Relaxed crystal structures

GaSiCN (I212121), relaxed in r2SCAN:
{"group": "I2_12_12_1", "cell": {"a": 4.488, "b": 4.446, "c": 8.605}, "sites": [["Si", "4c", 0, 0.25, 0.1249], ["Ga", "4c", 0, 0.25, 0.6198], ["N", "4a", 0.2096, 0, 0.25], ["C", "4b", 0.25, 0.468, 0]]}
